Relaxed structures from a DFT study of gaseous ZrCl3(NMe2); name: trichloro(dimethylamido)zirconium

They can include metastable forms and fragments. An ion may have rearranged or come apart. Learned potentials proposed many of the starting structures.

The anion of ZrCl3(NMe2) (2 C, 3 Cl, 6 H, 1 N and 1 Zr atoms, charge -1, doublet), relaxed in ωB97X-D3(BJ):
13
pbc="F F F"
Zr 1.345 0.692 0.98
Cl 2.934 1.041 -0.867
Cl 0.004 2.286 2.292
Cl 2.792 -0.27 2.705
C -0.728 0.715 -0.975
N -0.152 -0.233 -0.047
C -0.761 -1.531 -0.09
H -0.619 0.396 -2.033
H -1.804 0.907 -0.775
H -0.217 1.697 -0.892
H -1.847 -1.495 0.152
H -0.278 -2.198 0.643
H -0.668 -2.007 -1.091
